Relaxed structures: CsCO

In CsCO, a fraction x of the Cs atoms was replaced by Rb. Every composition used one cell of 12 atoms with 4 of these sites, and the atoms and the lattice relaxed.

CsCO (I4/mmm), relaxed in HSE06 (VASP):
{"group": "I4/mmm", "cell": {"a": 4.403, "c": 13.58}, "sites": [["C", "4e", 0, 0, 0.4547], ["Cs", "4e", 0, 0, 0.1391], ["O", "4e", 0, 0, 0.3593]]}

CsCO (I4/mmm), relaxed in PBEsol (VASP):
{"group": "I4/mmm", "cell": {"a": 4.321, "c": 13.381}, "sites": [["C", "4e", 0, 0, 0.4535], ["Cs", "4e", 0, 0, 0.1375], ["O", "4e", 0, 0, 0.3565]]}

CsCO (I4/mmm), relaxed in r2SCAN (VASP):
{"group": "I4/mmm", "cell": {"a": 4.377, "c": 13.521}, "sites": [["C", "4e", 0, 0, 0.4543], ["Cs", "4e", 0, 0, 0.1387], ["O", "4e", 0, 0, 0.3582]]}

CsCO (started in I4/mmm), relaxed in MS-B86bl (VASP):
{"group": "Fmmm", "cell": {"a": 6.374, "b": 6.375, "c": 13.893}, "sites": [["C", "8i", 0, 0, 0.4554], ["Cs", "8i", 0, 0, 0.1391], ["O", "8i", 0, 0, 0.3609]]}

Cs3RbC4O4 (Amm2), unstable to distortion according to a learned potential, relaxed in PBEsol (VASP):
{"group": "Amm2", "cell": {"a": 6.049, "b": 6.054, "c": 13.275}, "sites": [["C", "2a", 0, 0, 0.4493], ["C", "2a", 0, 0, 0.5431], ["C", "2b", 0.5, 0, 0.0487], ["C", "2b", 0.5, 0, 0.955], ["Cs", "2a", 0, 0, 0.8637], ["Cs", "2b", 0.5, 0, 0.3641], ["Cs", "2b", 0.5, 0, 0.6381], ["O", "2a", 0, 0, 0.3514], ["O", "2a", 0, 0, 0.641], ["O", "2b", 0.5, 0, 0.1466], ["O", "2b", 0.5, 0, 0.8573], ["Rb", "2a", 0, 0, 0.1417]]}

Cs3RbC4O4 (Amm2), unstable to distortion according to a learned potential, relaxed in r2SCAN (VASP):
{"group": "Amm2", "cell": {"a": 6.12, "b": 6.125, "c": 13.398}, "sites": [["C", "2a", 0, 0, 0.4494], ["C", "2a", 0, 0, 0.5416], ["C", "2b", 0.5, 0, 0.0488], ["C", "2b", 0.5, 0, 0.9566], ["Cs", "2a", 0, 0, 0.8624], ["Cs", "2b", 0.5, 0, 0.3633], ["Cs", "2b", 0.5, 0, 0.6399], ["O", "2a", 0, 0, 0.3523], ["O", "2a", 0, 0, 0.6387], ["O", "2b", 0.5, 0, 0.1458], ["O", "2b", 0.5, 0, 0.8598], ["Rb", "2a", 0, 0, 0.1415]]}

Cs3RbC4O4 (Amm2), unstable to distortion according to a learned potential, relaxed in MS-B86bl (VASP):
{"group": "Amm2", "cell": {"a": 6.304, "b": 6.31, "c": 13.769}, "sites": [["C", "2a", 0, 0, 0.4505], ["C", "2a", 0, 0, 0.5404], ["C", "2b", 0.5, 0, 0.0471], ["C", "2b", 0.5, 0, 0.9572], ["Cs", "2a", 0, 0, 0.8633], ["Cs", "2b", 0.5, 0, 0.3622], ["Cs", "2b", 0.5, 0, 0.64], ["O", "2a", 0, 0, 0.355], ["O", "2a", 0, 0, 0.6358], ["O", "2b", 0.5, 0, 0.1425], ["O", "2b", 0.5, 0, 0.8619], ["Rb", "2a", 0, 0, 0.1441]]}

CsRbC2O2 (Cmcm), unstable to distortion according to a learned potential, relaxed in PBEsol (VASP):
{"group": "Cmcm", "cell": {"a": 5.985, "b": 13.162, "c": 5.97}, "sites": [["C", "4c", 0, 0.209, 0.25], ["C", "4c", 0, 0.3034, 0.25], ["Cs", "4c", 0, 0.1129, 0.75], ["O", "4c", 0, 0.1103, 0.25], ["O", "4c", 0, 0.4022, 0.25], ["Rb", "4c", 0, 0.3893, 0.75]]}

CsRbC2O2 (Cmcm), unstable to distortion according to a learned potential, relaxed in r2SCAN (VASP):
{"group": "Cmcm", "cell": {"a": 6.05, "b": 13.257, "c": 6.028}, "sites": [["C", "4c", 0, 0.2112, 0.25], ["C", "4c", 0, 0.3043, 0.25], ["Cs", "4c", 0, 0.1105, 0.75], ["O", "4c", 0, 0.1132, 0.25], ["O", "4c", 0, 0.4025, 0.25], ["Rb", "4c", 0, 0.3885, 0.75]]}

CsRbC2O2 (Cmcm), unstable to distortion according to a learned potential, relaxed in MS-B86bl (VASP):
{"group": "Cmcm", "cell": {"a": 6.236, "b": 13.645, "c": 6.218}, "sites": [["C", "4c", 0, 0.2113, 0.25], ["C", "4c", 0, 0.302, 0.25], ["Cs", "4c", 0, 0.1122, 0.75], ["O", "4c", 0, 0.1151, 0.25], ["O", "4c", 0, 0.3983, 0.25], ["Rb", "4c", 0, 0.3921, 0.75]]}

CsRb3C4O4 (Amm2), unstable to distortion according to a learned potential, relaxed in PBEsol (VASP):
{"group": "Amm2", "cell": {"a": 5.892, "b": 5.898, "c": 13.07}, "sites": [["C", "2a", 0, 0, 0.4483], ["C", "2a", 0, 0, 0.5433], ["C", "2b", 0.5, 0, 0.0502], ["C", "2b", 0.5, 0, 0.955], ["Cs", "2a", 0, 0, 0.8643], ["O", "2a", 0, 0, 0.3488], ["O", "2a", 0, 0, 0.6428], ["O", "2b", 0.5, 0, 0.1498], ["O", "2b", 0.5, 0, 0.8555], ["Rb", "2a", 0, 0, 0.1392], ["Rb", "2b", 0.5, 0, 0.3613], ["Rb", "2b", 0.5, 0, 0.6415]]}

CsRb3C4O4 (Amm2), unstable to distortion according to a learned potential, relaxed in r2SCAN (VASP):
{"group": "Amm2", "cell": {"a": 5.946, "b": 5.954, "c": 13.143}, "sites": [["C", "2a", 0, 0, 0.448], ["C", "2a", 0, 0, 0.5419], ["C", "2b", 0.5, 0, 0.0506], ["C", "2b", 0.5, 0, 0.9567], ["Cs", "2a", 0, 0, 0.8625], ["O", "2a", 0, 0, 0.3492], ["O", "2a", 0, 0, 0.6408], ["O", "2b", 0.5, 0, 0.1497], ["O", "2b", 0.5, 0, 0.8577], ["Rb", "2a", 0, 0, 0.1389], ["Rb", "2b", 0.5, 0, 0.3619], ["Rb", "2b", 0.5, 0, 0.6421]]}

CsRb3C4O4 (Amm2), unstable to distortion according to a learned potential, relaxed in MS-B86bl (VASP):
{"group": "Amm2", "cell": {"a": 6.137, "b": 6.142, "c": 13.523}, "sites": [["C", "2a", 0, 0, 0.4499], ["C", "2a", 0, 0, 0.5413], ["C", "2b", 0.5, 0, 0.0484], ["C", "2b", 0.5, 0, 0.9569], ["Cs", "2a", 0, 0, 0.863], ["O", "2a", 0, 0, 0.3527], ["O", "2a", 0, 0, 0.6384], ["O", "2b", 0.5, 0, 0.1457], ["O", "2b", 0.5, 0, 0.8597], ["Rb", "2a", 0, 0, 0.1417], ["Rb", "2b", 0.5, 0, 0.3597], ["Rb", "2b", 0.5, 0, 0.6425]]}

RbCO (Fmmm), relaxed in PBEsol (VASP):
{"group": "Fmmm", "cell": {"a": 5.792, "b": 5.793, "c": 12.97}, "sites": [["C", "8i", 0, 0, 0.4521], ["O", "8i", 0, 0, 0.3518], ["Rb", "8i", 0, 0, 0.1391]]}

RbCO (Fmmm), relaxed in MS-B86bl (VASP):
{"group": "Fmmm", "cell": {"a": 6.034, "b": 6.035, "c": 13.41}, "sites": [["C", "8i", 0, 0, 0.4539], ["O", "8i", 0, 0, 0.3559], ["Rb", "8i", 0, 0, 0.1406]]}
